Relaxed structures from a DFT study of interstitial H near the interface of orthorhombic HfO2(100) on amorphous SiO2

They can include metastable forms and reference structures, such as a clean host or a free molecule. Learned potentials proposed many of the starting structures, and made any amorphous part.

A periodic cell (HHf50O174Si37, charge +1), relaxed in r2SCAN:
262
Lattice="11.2608 0 0 0.0512 11.2991 0 0 0 25.829" pbc="T T T"
O 9.597 8.016 -0.002
O 11.156 10.27 0.038
O 6.734 1.009 0.145
O 2.852 6.064 0.186
O 4.9 7.778 0.237
O 7.174 8.954 0.219
O 9.28 1.912 0.3
O 0.288 6.784 0.339
O 4.869 4.188 0.444
O 2.461 10.945 0.369
Hf 2.412 1.884 0.948
Hf 9.062 4.127 0.944
Hf 1.062 4.965 0.93
Hf 3.453 9.291 1.145
Hf 11.218 8.611 1.175
Hf 4.601 5.929 1.286
Hf 5.879 2.815 1.36
Hf 8.175 7.422 1.399
Hf 6.924 10.71 1.38
Hf 10.472 0.664 1.451
O 4.235 1.61 1.767
O 10.859 3.696 1.827
O 8.84 10.734 1.788
O 6.529 6.262 1.881
O 1.813 8.418 1.904
O 5.267 10.057 2.268
O 7.686 3.333 2.416
O 2.021 3.433 2.409
O 0.987 1.122 2.457
O 9.869 7.932 2.549
O 8.84 5.627 2.554
O 6.48 1.012 2.739
O 3.262 5.577 2.687
O 4.116 7.891 2.659
O 11.038 10.21 2.678
O 0.728 6.101 2.939
O 7.459 8.777 2.914
O 5.32 3.973 3.048
O 3.01 10.661 3.003
O 9.791 1.645 3.127
Hf 4.581 0.516 3.58
Hf 0.28 2.871 3.62
Hf 7.039 5.11 3.648
Hf 2.399 7.285 3.647
Hf 9.292 9.688 3.74
Hf 5.629 8.563 3.937
Hf 7.941 1.837 4.039
Hf 3.443 4.064 4.026
Hf 10.27 6.289 4.014
Hf 1.272 10.858 3.999
O 3.484 1.963 4.435
O 10.297 4.236 4.505
O 5.816 6.52 4.467
O 1.259 8.762 4.508
O 8.098 11.081 4.521
O 0.514 1.308 5.02
O 9.541 8.089 5.04
O 5.066 10.321 4.961
O 7.281 3.582 5.056
O 2.744 5.813 5.125
O 1.683 3.55 5.206
O 8.442 5.825 5.192
O 3.937 8.061 5.242
O 6.168 1.308 5.306
O 10.697 10.355 5.257
O 6.935 8.798 5.645
O 4.665 4.258 5.719
O 0.184 6.518 5.713
O 2.481 11.06 5.711
O 9.133 2.039 5.764
Hf 2.302 1.811 6.277
Hf 9.075 4.095 6.296
Hf 4.563 6.338 6.282
Hf 0.086 8.606 6.274
Hf 6.838 10.863 6.261
Hf 10.328 0.649 6.618
Hf 8.087 7.414 6.587
Hf 3.646 9.647 6.604
Hf 5.847 2.876 6.662
Hf 1.367 5.123 6.665
O 6.408 6.208 7.099
O 1.925 8.525 7.127
O 8.649 10.788 7.15
O 4.121 1.739 7.17
O 10.906 3.958 7.155
O 0.848 1.135 7.583
O 9.872 7.934 7.623
O 5.403 10.209 7.614
O 7.624 3.431 7.706
O 3.159 5.645 7.685
O 8.756 5.672 7.814
O 4.277 7.946 7.837
O 11.006 10.18 7.806
O 6.511 1.158 7.942
O 1.994 3.382 7.909
O 0.773 6.245 8.339
O 7.503 8.534 8.316
O 9.751 1.734 8.422
O 5.247 3.938 8.42
O 3.079 10.773 8.365
Hf 4.736 0.645 8.938
Hf 0.196 2.879 8.94
Hf 6.932 5.2 8.902
Hf 2.514 7.407 8.875
Hf 9.198 9.709 8.866
Hf 1.233 10.786 9.142
Hf 10.176 6.404 9.175
Hf 7.907 1.92 9.338
Hf 3.425 4.026 9.344
Hf 5.69 8.671 9.281
O 1.211 8.729 9.641
O 5.679 6.572 9.671
O 10.277 4.329 9.808
O 8.229 11.21 9.928
O 3.518 1.949 9.963
O 0.633 1.223 10.094
O 2.722 5.818 10.242
O 9.565 8.144 10.213
O 5.146 10.434 10.222
O 10.671 10.346 10.339
O 7.278 3.704 10.39
O 8.383 5.955 10.376
O 3.875 8.17 10.509
O 6.158 1.452 10.591
O 1.6 3.533 10.599
O 6.973 8.911 10.946
O 4.636 4.288 11.042
O 11.261 6.541 11.007
O 9.113 2.195 11.141
O 2.255 10.81 11.102
Hf 4.448 6.384 11.429
Hf 0.136 8.639 11.424
Hf 2.177 1.551 11.496
Hf 9.014 4.261 11.48
Hf 6.719 10.923 11.64
Hf 9.969 0.409 11.667
Hf 1.236 5.259 11.841
Hf 8.216 7.536 11.831
Hf 5.9 3.039 12.094
O 6.366 6.332 12.14
O 1.829 8.201 12.277
Hf 3.349 9.475 12.293
O 10.823 3.976 12.493
O 0.299 1.473 12.601
O 8.452 11.023 12.556
O 3.02 5.784 12.815
O 3.486 0.988 12.924
O 9.882 8.155 12.866
O 10.985 10.285 12.916
O 8.771 5.784 12.965
O 5.188 10.342 13.05
O 6.102 1.254 13.098
O 4.611 7.719 13.145
O 1.91 3.268 13.231
O 7.469 3.78 13.2
Si 0.295 2.867 13.398
O 7.285 8.238 13.533
O 4.549 3.401 13.571
Si 6.092 7.197 13.557
Si 4.803 0.499 13.751
O 0.809 5.833 13.764
Si 10.331 9.252 14.003
Si 7.812 5.127 14.128
O 2.73 9.844 14.16
Si 2.292 6.099 14.308
Si 3.168 3.486 14.365
O 6.474 5.976 14.6
O 0.339 8.688 14.815
O 11.02 2.684 14.861
O 9.2 9.591 15.108
O 2.893 4.858 15.162
O 2.574 7.414 15.174
Si 1.911 8.897 15.165
O 4.769 0.663 15.377
O 2.842 2.314 15.441
O 8.7 4.954 15.461
O 0.399 0.276 15.952
Si 11.042 1.745 16.176
Si 4.088 1.808 16.337
O 9.51 7.33 16.407
O 5.014 3.151 16.505
O 9.486 1.54 16.565
Si 9.208 8.918 16.6
Si 9.405 5.747 16.698
O 1.836 9.499 16.687
O 10.798 4.988 17.034
Si 0.596 10.441 17.127
O 7.465 3.07 17.241
O 0.56 2.597 17.309
O 7.782 9.112 17.401
O 10.446 9.644 17.38
Si 6.015 3.582 17.701
O 3.673 1.367 17.85
Si 8.65 2.152 17.8
Si 11.043 3.778 18.099
O 6.083 5.152 18.12
O 8.624 5.56 18.087
O 0.928 11.264 18.484
O 7.993 0.94 18.631
O 9.679 3.072 18.661
Si 7.069 8.881 18.866
O 5.553 2.748 19.008
Si 7.328 5.787 18.983
O 5.448 9.026 19.14
Si 4.252 1.844 19.305
O 0.646 4.283 19.342
O 7.298 7.354 19.299
O 1.227 6.873 19.671
Si 8.407 0.081 19.929
O 7.781 9.92 19.883
Si 0.324 10.928 19.942
O 10.04 11.286 20.016
O 4.741 0.547 20.119
O 0.498 9.346 20.1
O 3.048 8.708 20.347
O 3.284 2.644 20.356
O 7.469 5.03 20.403
Si 1.12 5.409 20.36
Si 1.517 8.207 20.546
Si 4.654 8.745 20.544
O 2.587 5.084 20.926
O 1.002 0.464 21.105
O 5.052 4.387 21.111
O 7.942 0.887 21.228
O 5.13 7.386 21.299
Si 3.558 3.901 21.379
Si 6.545 4.595 21.649
Si 4.69 0.142 21.679
O 0.142 5.502 21.656
O 5.038 9.866 21.663
O 1.096 7.902 22.089
O 7.126 3.224 22.251
O 3.275 0.402 22.363
Si 7.215 1.635 22.417
Si 1.7 0.672 22.524
O 5.751 0.958 22.597
O 6.439 5.731 22.81
Si 0.429 6.602 22.813
Si 5.413 6.982 22.839
O 3.434 3.668 22.991
O 1.439 2.152 23.127
O 1.23 10.906 23.644
O 4.049 6.72 23.656
O 10.33 6.789 23.662
O 6.166 8.184 23.677
O 8.098 1.403 23.761
O 1.571 6.181 23.87
Si 2.566 2.859 24.098
Si 2.764 6.975 24.646
H 4.816 10.838 24.722
O 3.371 1.749 24.944
O 2.572 8.502 25.148
Si 5.855 8.686 25.148
Si 10.109 6.452 25.243
Si 1.146 11.096 25.227
Si 7.911 1.895 25.261
O 5.087 10.162 25.361
O 1.914 3.595 25.457
O 10.611 4.795 25.485
O 7.392 3.389 25.622
O 0.613 1.274 25.752
O 8.568 5.91 25.798

A periodic cell (HHf50O174Si37, charge +1), relaxed in r2SCAN:
262
Lattice="11.2608 0 0 0.0512 11.2991 0 0 0 25.829" pbc="T T T"
O 9.616 8.012 0
O 11.13 10.263 0.016
O 6.707 1.101 0.143
O 2.854 6.048 0.154
O 4.905 7.7 0.219
O 9.264 1.933 0.287
O 0.325 6.818 0.301
O 7.211 8.877 0.264
O 4.841 4.158 0.431
O 2.414 10.947 0.373
H 4.385 0.908 0.7
Hf 2.233 1.932 0.901
Hf 9.101 4.145 0.94
Hf 1.083 5.031 0.94
Hf 3.5 9.299 1.084
Hf 11.231 8.617 1.172
Hf 5.961 2.868 1.332
Hf 4.606 5.913 1.264
Hf 6.819 10.698 1.267
Hf 10.397 0.634 1.436
Hf 8.186 7.396 1.393
O 4.234 1.446 1.507
O 8.752 10.729 1.749
O 10.897 3.685 1.809
O 6.546 6.181 1.857
O 1.827 8.43 1.893
O 0.932 1.111 2.425
O 7.706 3.347 2.412
O 2.053 3.404 2.402
O 5.341 10.069 2.419
O 9.892 7.919 2.543
O 8.866 5.607 2.552
O 4.14 7.904 2.637
O 6.404 1.087 2.703
O 3.243 5.584 2.66
O 10.989 10.213 2.664
O 0.727 6.099 2.922
O 5.302 3.942 3.025
O 7.483 8.629 2.984
O 3.023 10.682 2.996
O 9.759 1.639 3.11
Hf 0.264 2.86 3.611
Hf 7.043 5.106 3.641
Hf 2.42 7.308 3.621
Hf 4.618 0.464 3.65
Hf 9.246 9.663 3.72
Hf 7.911 1.817 4.017
Hf 3.438 4.073 4.01
Hf 10.271 6.292 4.005
Hf 5.642 8.546 3.958
Hf 1.267 10.842 3.963
O 3.491 1.963 4.358
O 10.296 4.226 4.494
O 5.791 6.489 4.456
O 1.247 8.763 4.49
O 8.038 11.058 4.49
O 0.511 1.293 4.994
O 7.264 3.563 5.042
O 9.529 8.082 5.04
O 5.042 10.312 5.019
O 2.733 5.814 5.108
O 1.681 3.538 5.187
O 8.434 5.813 5.179
O 3.924 8.054 5.233
O 10.671 10.35 5.239
O 6.144 1.288 5.298
O 9.116 2.021 5.743
O 4.648 4.245 5.713
O 0.175 6.515 5.707
O 6.916 8.789 5.672
O 2.474 11.056 5.687
Hf 2.295 1.8 6.252
Hf 9.066 4.079 6.28
Hf 4.55 6.329 6.273
Hf 0.071 8.609 6.257
Hf 6.831 10.855 6.281
Hf 10.325 0.641 6.599
Hf 1.36 5.118 6.647
Hf 8.085 7.403 6.586
Hf 3.63 9.641 6.612
Hf 5.835 2.872 6.652
O 4.111 1.722 7.145
O 10.898 3.949 7.135
O 6.399 6.198 7.087
O 1.91 8.521 7.115
O 8.647 10.782 7.137
O 0.846 1.134 7.561
O 9.869 7.931 7.618
O 5.396 10.2 7.633
O 7.615 3.425 7.693
O 3.149 5.639 7.674
O 8.751 5.665 7.802
O 4.265 7.94 7.828
O 10.999 10.18 7.793
O 6.503 1.152 7.931
O 1.988 3.377 7.891
O 0.765 6.232 8.329
O 7.5 8.525 8.315
O 9.744 1.731 8.404
O 5.238 3.927 8.407
O 3.068 10.771 8.355
Hf 4.729 0.642 8.935
Hf 0.188 2.878 8.924
Hf 6.924 5.196 8.891
Hf 2.501 7.402 8.864
Hf 9.192 9.705 8.86
Hf 1.222 10.786 9.133
Hf 10.17 6.402 9.165
Hf 7.904 1.918 9.329
Hf 3.413 4.024 9.332
Hf 5.681 8.67 9.278
O 1.202 8.729 9.63
O 5.672 6.569 9.657
O 10.268 4.327 9.793
O 3.507 1.948 9.947
O 8.218 11.208 9.912
O 0.622 1.224 10.079
O 2.714 5.817 10.23
O 9.559 8.144 10.205
O 5.124 10.434 10.228
O 10.663 10.346 10.328
O 7.27 3.703 10.378
O 8.376 5.955 10.362
O 3.867 8.167 10.495
O 6.149 1.452 10.579
O 1.593 3.533 10.584
O 6.963 8.915 10.937
O 4.628 4.287 11.027
O 11.255 6.542 10.996
O 9.107 2.196 11.127
O 2.246 10.814 11.091
Hf 4.441 6.383 11.416
Hf 0.13 8.64 11.417
Hf 2.169 1.554 11.485
Hf 9.007 4.264 11.468
Hf 6.709 10.927 11.636
Hf 9.967 0.413 11.657
Hf 1.231 5.261 11.83
Hf 8.21 7.538 11.82
Hf 5.893 3.045 12.087
O 6.359 6.337 12.127
O 1.825 8.206 12.263
Hf 3.348 9.48 12.279
O 10.817 3.981 12.476
O 8.446 11.029 12.541
O 0.294 1.48 12.59
O 3.012 5.792 12.803
O 3.483 1 12.909
O 8.764 5.789 12.95
O 9.873 8.164 12.856
O 10.98 10.291 12.902
O 5.181 10.351 13.049
O 6.096 1.261 13.09
O 4.605 7.726 13.129
O 1.904 3.28 13.218
O 7.465 3.787 13.19
Si 0.289 2.876 13.387
Si 6.085 7.203 13.544
O 7.278 8.243 13.52
O 4.543 3.415 13.559
Si 4.795 0.51 13.746
O 0.801 5.843 13.748
Si 10.322 9.263 13.993
Si 7.808 5.136 14.117
O 2.72 9.855 14.14
Si 2.282 6.113 14.296
Si 3.162 3.501 14.354
O 6.465 5.981 14.586
O 11.007 2.703 14.846
O 0.33 8.698 14.801
O 2.885 4.873 15.15
O 9.191 9.617 15.093
O 2.565 7.43 15.158
Si 1.901 8.912 15.15
O 4.762 0.682 15.37
O 2.838 2.329 15.429
O 8.697 4.979 15.449
O 0.388 0.305 15.938
Si 11.032 1.773 16.169
Si 4.085 1.832 16.331
O 9.486 7.363 16.395
O 5.012 3.175 16.489
O 9.476 1.573 16.562
Si 9.194 8.954 16.59
Si 9.393 5.78 16.688
O 1.828 9.524 16.667
O 10.79 5.027 17.023
Si 0.591 10.467 17.111
O 7.46 3.114 17.233
O 0.554 2.633 17.292
O 7.772 9.168 17.39
O 10.442 9.67 17.362
Si 6.005 3.619 17.689
O 3.666 1.403 17.843
Si 8.642 2.195 17.795
Si 11.043 3.817 18.087
O 6.067 5.192 18.099
O 8.608 5.592 18.073
O 0.929 11.291 18.466
O 7.975 0.988 18.625
O 9.679 3.112 18.652
Si 7.054 8.935 18.856
O 5.542 2.793 18.999
Si 7.309 5.833 18.963
O 5.438 9.088 19.14
Si 4.243 1.884 19.301
O 0.661 4.324 19.318
O 7.281 7.402 19.265
O 1.241 6.916 19.654
Si 8.398 0.127 19.919
O 7.771 9.966 19.877
Si 0.314 10.958 19.921
O 9.981 0.02 19.975
O 4.72 0.587 20.115
O 0.491 9.377 20.082
O 3.278 2.697 20.344
Si 1.137 5.45 20.337
O 7.45 5.088 20.386
O 3.048 8.76 20.355
Si 1.52 8.249 20.537
Si 4.656 8.816 20.556
O 2.606 5.135 20.905
O 0.978 0.493 21.09
O 7.958 0.944 21.221
O 5.062 4.408 21.161
O 5.151 7.463 21.308
Si 3.555 3.942 21.381
O 0.154 5.533 21.63
Si 4.677 0.213 21.691
Si 6.561 4.663 21.66
O 5.032 9.939 21.671
O 1.086 7.94 22.076
O 3.251 0.489 22.342
O 7.187 3.307 22.258
Si 7.218 1.709 22.392
Si 1.675 0.704 22.509
O 5.736 1.087 22.546
O 6.473 5.817 22.804
Si 0.435 6.63 22.791
Si 5.433 7.062 22.851
O 3.38 3.7 22.988
O 1.373 2.179 23.113
O 4.058 6.722 23.625
O 10.335 6.797 23.645
O 1.216 10.92 23.62
O 8.086 1.444 23.746
O 6.126 8.271 23.717
O 1.582 6.208 23.842
Si 2.502 2.886 24.076
Si 2.786 6.979 24.62
O 3.272 1.77 24.942
O 2.606 8.504 25.14
Si 7.903 1.941 25.238
Si 10.124 6.472 25.228
Si 5.835 8.734 25.217
Si 1.124 11.084 25.203
O 1.837 3.618 25.44
O 10.637 4.827 25.499
O 7.406 3.445 25.62
O 5.17 10.164 25.631
O 0.548 1.265 25.718
O 8.587 5.906 25.782

A periodic cell (HHf50O174Si37, charge +1), relaxed in r2SCAN:
262
Lattice="11.2608 0 0 0.0512 11.2991 0 0 0 25.829" pbc="T T T"
O 9.642 7.994 0.005
O 11.232 10.229 0.047
O 6.703 1.066 0.138
O 2.579 10.933 0.085
O 2.878 6.013 0.184
O 9.274 1.897 0.276
O 0.346 6.79 0.301
O 4.961 7.637 0.255
O 7.237 8.86 0.256
O 4.832 4.105 0.406
Hf 9.072 4.119 0.944
Hf 2.36 1.961 0.998
Hf 1.075 4.997 0.954
Hf 3.592 9.176 1.118
Hf 11.245 8.572 1.197
Hf 5.879 2.775 1.347
Hf 4.627 5.825 1.299
Hf 6.814 10.684 1.26
Hf 8.191 7.383 1.395
Hf 10.412 0.635 1.452
O 4.19 1.589 1.747
O 8.763 10.718 1.738
O 10.874 3.663 1.818
O 6.564 6.169 1.859
O 1.855 8.427 1.875
O 0.975 1.1 2.419
O 7.677 3.304 2.414
O 2.012 3.432 2.435
O 5.32 10.02 2.385
O 8.869 5.583 2.557
O 9.889 7.901 2.554
O 6.433 1.011 2.714
O 3.225 5.562 2.676
O 4.149 7.854 2.652
O 10.995 10.203 2.663
O 0.718 6.11 2.917
O 2.998 10.66 2.923
O 5.293 4.001 3.005
O 7.486 8.632 2.98
O 9.773 1.617 3.116
Hf 4.569 0.489 3.575
Hf 0.254 2.852 3.624
Hf 7.045 5.093 3.637
Hf 2.413 7.28 3.632
Hf 9.247 9.659 3.717
Hf 7.905 1.807 4.02
Hf 3.437 4.061 4.034
Hf 10.263 6.284 4.016
Hf 5.652 8.548 3.971
Hf 1.269 10.828 3.967
O 3.482 1.956 4.426
O 10.3 4.221 4.503
O 5.807 6.488 4.467
O 1.246 8.747 4.48
O 8.06 11.05 4.506
O 0.512 1.28 4.993
O 7.265 3.558 5.044
O 9.527 8.076 5.043
O 5.04 10.314 4.995
O 2.734 5.802 5.117
O 1.674 3.532 5.205
O 8.441 5.804 5.187
O 3.925 8.043 5.231
O 10.681 10.337 5.238
O 6.16 1.294 5.3
O 9.124 2.017 5.74
O 4.656 4.242 5.716
O 0.181 6.506 5.706
O 6.916 8.784 5.674
O 2.474 11.037 5.676
Hf 2.297 1.788 6.261
Hf 9.064 4.07 6.286
Hf 4.557 6.324 6.277
Hf 0.074 8.598 6.26
Hf 6.822 10.855 6.269
Hf 10.319 0.627 6.598
Hf 8.085 7.394 6.589
Hf 3.641 9.634 6.601
Hf 5.838 2.86 6.657
Hf 1.358 5.107 6.658
O 10.895 3.944 7.146
O 6.402 6.189 7.094
O 1.915 8.512 7.111
O 8.64 10.773 7.14
O 4.113 1.718 7.161
O 0.837 1.118 7.563
O 9.87 7.917 7.618
O 5.398 10.191 7.63
O 7.616 3.413 7.696
O 3.152 5.628 7.677
O 8.749 5.654 7.808
O 4.269 7.931 7.826
O 10.997 10.165 7.792
O 6.502 1.142 7.936
O 1.986 3.365 7.901
O 0.766 6.226 8.333
O 7.501 8.512 8.319
O 3.068 10.765 8.348
O 9.741 1.72 8.406
O 5.239 3.92 8.413
Hf 4.728 0.63 8.938
Hf 0.186 2.864 8.928
Hf 6.924 5.185 8.896
Hf 2.505 7.392 8.863
Hf 9.19 9.695 8.859
Hf 1.222 10.774 9.129
Hf 10.17 6.39 9.167
Hf 7.903 1.905 9.331
Hf 3.414 4.012 9.336
Hf 5.682 8.658 9.279
O 1.204 8.717 9.628
O 5.672 6.558 9.662
O 10.27 4.315 9.798
O 8.219 11.195 9.918
O 3.51 1.936 9.956
O 0.625 1.21 10.081
O 2.715 5.805 10.232
O 9.559 8.131 10.205
O 5.125 10.419 10.229
O 10.664 10.334 10.327
O 7.271 3.688 10.381
O 8.377 5.942 10.367
O 3.867 8.154 10.496
O 6.151 1.437 10.585
O 1.593 3.519 10.591
O 6.964 8.901 10.941
O 4.629 4.274 11.033
O 11.256 6.53 10.997
O 9.109 2.182 11.129
O 2.247 10.799 11.089
Hf 4.442 6.369 11.419
Hf 0.132 8.627 11.414
Hf 2.169 1.539 11.488
Hf 9.008 4.249 11.47
Hf 6.71 10.912 11.639
Hf 9.964 0.398 11.657
Hf 1.23 5.247 11.832
Hf 8.21 7.524 11.822
Hf 5.892 3.027 12.089
O 6.361 6.319 12.13
O 1.827 8.191 12.262
Hf 3.349 9.466 12.275
O 10.817 3.966 12.481
O 8.446 11.015 12.547
O 0.292 1.464 12.592
O 3.014 5.773 12.806
O 3.48 0.98 12.915
O 9.877 8.146 12.854
O 10.981 10.274 12.901
O 8.765 5.773 12.953
O 5.182 10.332 13.049
O 6.093 1.243 13.096
O 4.607 7.708 13.132
O 1.904 3.259 13.224
O 7.465 3.769 13.19
Si 0.289 2.859 13.389
Si 6.087 7.186 13.547
O 7.28 8.227 13.523
O 4.544 3.395 13.565
Si 4.793 0.489 13.75
O 0.803 5.825 13.753
Si 10.326 9.244 13.99
Si 7.809 5.116 14.117
O 2.724 9.837 14.139
Si 2.285 6.092 14.298
Si 3.163 3.48 14.358
O 6.47 5.964 14.59
O 0.334 8.681 14.8
O 11.01 2.684 14.851
Si 1.907 8.892 15.147
O 9.194 9.591 15.092
O 2.888 4.853 15.154
O 2.57 7.409 15.159
O 4.756 0.653 15.376
O 2.841 2.311 15.437
O 8.702 4.943 15.445
O 0.388 0.279 15.927
Si 11.043 1.75 16.17
Si 4.083 1.803 16.338
O 9.498 7.329 16.384
O 5.024 3.135 16.504
O 9.491 1.547 16.575
Si 9.199 8.917 16.583
Si 9.404 5.746 16.678
O 1.831 9.5 16.665
O 10.802 4.998 17.019
Si 0.587 10.439 17.098
O 0.571 2.608 17.293
O 7.473 3.071 17.26
O 7.776 9.119 17.384
O 10.442 9.637 17.362
Si 6.014 3.568 17.708
Si 8.666 2.163 17.816
O 3.655 1.378 17.851
Si 11.064 3.794 18.088
O 6.072 5.141 18.118
O 8.616 5.556 18.06
O 0.917 11.271 18.448
O 8.013 0.95 18.649
O 9.705 3.087 18.664
Si 7.075 8.887 18.856
O 5.548 2.732 19.014
Si 7.325 5.787 18.962
O 5.465 9.052 19.158
Si 4.235 1.842 19.312
O 0.687 4.315 19.311
O 7.293 7.354 19.268
O 1.269 6.904 19.675
Si 8.421 0.075 19.937
O 7.814 9.908 19.871
Si 0.34 10.954 19.917
O 10.055 11.285 20.027
O 4.677 0.53 20.123
O 0.552 9.385 20.126
Si 1.164 5.429 20.344
O 3.292 2.663 20.372
O 7.484 5.037 20.38
O 3.087 8.729 20.386
Si 1.557 8.23 20.566
Si 4.694 8.776 20.579
O 2.629 5.104 20.92
O 1.026 0.556 21.027
O 7.94 0.86 21.241
O 5.089 4.377 21.158
O 5.18 7.418 21.325
Si 3.584 3.915 21.397
O 0.181 5.506 21.638
Si 4.676 0.169 21.701
Si 6.595 4.613 21.653
O 5.075 9.903 21.691
O 1.119 7.91 22.101
O 7.215 3.252 22.24
O 3.248 0.401 22.385
Si 7.218 1.659 22.401
Si 1.681 0.721 22.467
O 5.716 1.075 22.544
O 6.518 5.76 22.801
Si 0.468 6.594 22.807
Si 5.468 6.994 22.861
O 3.431 3.669 23.007
O 1.419 2.179 23.124
O 4.104 6.636 23.645
O 1.124 10.946 23.55
O 10.365 6.769 23.654
O 6.161 8.2 23.725
O 8.079 1.395 23.755
O 1.615 6.159 23.852
Si 2.551 2.865 24.104
Si 2.829 6.916 24.634
O 3.325 1.732 24.955
O 2.686 8.447 25.134
Si 1.071 11.122 25.126
Si 7.899 1.915 25.244
Si 10.139 6.446 25.235
Si 5.864 8.674 25.217
H 3.219 0.062 25.324
O 1.907 3.594 25.472
O 10.64 4.798 25.508
O 7.407 3.413 25.616
O 5.165 10.092 25.602
O 0.609 1.257 25.752
O 8.597 5.895 25.784
